Relaxed structures: CsInF2Cl2

In CsInF2Cl2, every Cs atom was replaced by Na, K or Rb. Each began in the structure of CsInF2Cl2, and the atoms and the lattice relaxed within its symmetry.

CsInF2Cl2 (P4/mmm), relaxed in PBEsol (VASP):
{"group": "P4/mmm", "cell": {"a": 4.251, "c": 8.313}, "sites": [["Cl", "2h", 0.5, 0.5, 0.2055], ["Cs", "1a", 0, 0, 0], ["F", "2e", 0, 0.5, 0.5], ["In", "1d", 0.5, 0.5, 0.5]]}

CsInF2Cl2 (P4/mmm), relaxed in r2SCAN (VASP):
{"group": "P4/mmm", "cell": {"a": 4.246, "c": 8.498}, "sites": [["Cl", "2h", 0.5, 0.5, 0.2105], ["Cs", "1a", 0, 0, 0], ["F", "2e", 0, 0.5, 0.5], ["In", "1d", 0.5, 0.5, 0.5]]}

CsInF2Cl2 (P4/mmm), relaxed in PBEsol+D3(BJ) (GPAW):
{"group": "P4/mmm", "cell": {"a": 4.21, "c": 8.218}, "sites": [["Cl", "2h", 0.5, 0.5, 0.2033], ["Cs", "1a", 0, 0, 0], ["F", "2e", 0, 0.5, 0.5], ["In", "1d", 0.5, 0.5, 0.5]]}

NaInF2Cl2 (P4/mmm), unstable to distortion according to a learned potential, relaxed in PBEsol (VASP):
{"group": "P4/mmm", "cell": {"a": 4.144, "c": 7.997}, "sites": [["Cl", "2h", 0.5, 0.5, 0.191], ["F", "2e", 0, 0.5, 0.5], ["In", "1d", 0.5, 0.5, 0.5], ["Na", "1a", 0, 0, 0]]}

NaInF2Cl2 (P4/mmm), unstable to distortion according to a learned potential, relaxed in r2SCAN (VASP):
{"group": "P4/mmm", "cell": {"a": 4.131, "c": 8.084}, "sites": [["Cl", "2h", 0.5, 0.5, 0.1928], ["F", "2e", 0, 0.5, 0.5], ["In", "1d", 0.5, 0.5, 0.5], ["Na", "1a", 0, 0, 0]]}

NaInF2Cl2 (P4/mmm), unstable to distortion according to a learned potential, relaxed in TM (VASP):
{"group": "P4/mmm", "cell": {"a": 4.141, "c": 8.041}, "sites": [["Cl", "2h", 0.5, 0.5, 0.1915], ["F", "2e", 0, 0.5, 0.5], ["In", "1d", 0.5, 0.5, 0.5], ["Na", "1a", 0, 0, 0]]}

KInF2Cl2 (P4/mmm), unstable to distortion according to a learned potential, relaxed in PBEsol (VASP):
{"group": "P4/mmm", "cell": {"a": 4.188, "c": 8.064}, "sites": [["Cl", "2h", 0.5, 0.5, 0.1949], ["F", "2e", 0, 0.5, 0.5], ["In", "1d", 0.5, 0.5, 0.5], ["K", "1a", 0, 0, 0]]}

KInF2Cl2 (P4/mmm), unstable to distortion according to a learned potential, relaxed in r2SCAN (VASP):
{"group": "P4/mmm", "cell": {"a": 4.176, "c": 8.171}, "sites": [["Cl", "2h", 0.5, 0.5, 0.1973], ["F", "2e", 0, 0.5, 0.5], ["In", "1d", 0.5, 0.5, 0.5], ["K", "1a", 0, 0, 0]]}

KInF2Cl2 (P4/mmm), unstable to distortion according to a learned potential, relaxed in TM (VASP):
{"group": "P4/mmm", "cell": {"a": 4.184, "c": 8.103}, "sites": [["Cl", "2h", 0.5, 0.5, 0.1952], ["F", "2e", 0, 0.5, 0.5], ["In", "1d", 0.5, 0.5, 0.5], ["K", "1a", 0, 0, 0]]}

RbInF2Cl2 (P4/mmm), relaxed in PBEsol (VASP):
{"group": "P4/mmm", "cell": {"a": 4.215, "c": 8.136}, "sites": [["Cl", "2h", 0.5, 0.5, 0.1983], ["F", "2e", 0, 0.5, 0.5], ["In", "1d", 0.5, 0.5, 0.5], ["Rb", "1a", 0, 0, 0]]}

RbInF2Cl2 (P4/mmm), relaxed in r2SCAN (VASP):
{"group": "P4/mmm", "cell": {"a": 4.206, "c": 8.265}, "sites": [["Cl", "2h", 0.5, 0.5, 0.2015], ["F", "2e", 0, 0.5, 0.5], ["In", "1d", 0.5, 0.5, 0.5], ["Rb", "1a", 0, 0, 0]]}

RbInF2Cl2 (P4/mmm), relaxed in PBEsol+D3(BJ) (GPAW):
{"group": "P4/mmm", "cell": {"a": 4.172, "c": 8.053}, "sites": [["Cl", "2h", 0.5, 0.5, 0.1963], ["F", "2e", 0, 0.5, 0.5], ["In", "1d", 0.5, 0.5, 0.5], ["Rb", "1a", 0, 0, 0]]}

RbInF2Cl2 (P4/mmm), relaxed in TM (VASP):
{"group": "P4/mmm", "cell": {"a": 4.214, "c": 8.181}, "sites": [["Cl", "2h", 0.5, 0.5, 0.1989], ["F", "2e", 0, 0.5, 0.5], ["In", "1d", 0.5, 0.5, 0.5], ["Rb", "1a", 0, 0, 0]]}

RbInF2Cl2 (P4/mmm), held on the lattice of CsInF2Cl2, relaxed in HSE06 (VASP):
{"group": "P4/mmm", "cell": {"a": 4.259, "c": 8.521}, "sites": [["Cl", "2h", 0.5, 0.5, 0.2087], ["F", "2e", 0, 0.5, 0.5], ["In", "1d", 0.5, 0.5, 0.5], ["Rb", "1a", 0, 0, 0]]}

RbInF2Cl2 (P4/mmm), held on the lattice of CsInF2Cl2, relaxed in PBEsol (VASP):
{"group": "P4/mmm", "cell": {"a": 4.252, "c": 8.312}, "sites": [["Cl", "2h", 0.5, 0.5, 0.2027], ["F", "2e", 0, 0.5, 0.5], ["In", "1d", 0.5, 0.5, 0.5], ["Rb", "1a", 0, 0, 0]]}

RbInF2Cl2 (P4/mmm), held on the lattice of CsInF2Cl2, relaxed in r2SCAN (VASP):
{"group": "P4/mmm", "cell": {"a": 4.246, "c": 8.498}, "sites": [["Cl", "2h", 0.5, 0.5, 0.2072], ["F", "2e", 0, 0.5, 0.5], ["In", "1d", 0.5, 0.5, 0.5], ["Rb", "1a", 0, 0, 0]]}

RbInF2Cl2 (P4/mmm), held on the lattice of CsInF2Cl2, relaxed in TM (VASP):
{"group": "P4/mmm", "cell": {"a": 4.255, "c": 8.364}, "sites": [["Cl", "2h", 0.5, 0.5, 0.2032], ["F", "2e", 0, 0.5, 0.5], ["In", "1d", 0.5, 0.5, 0.5], ["Rb", "1a", 0, 0, 0]]}
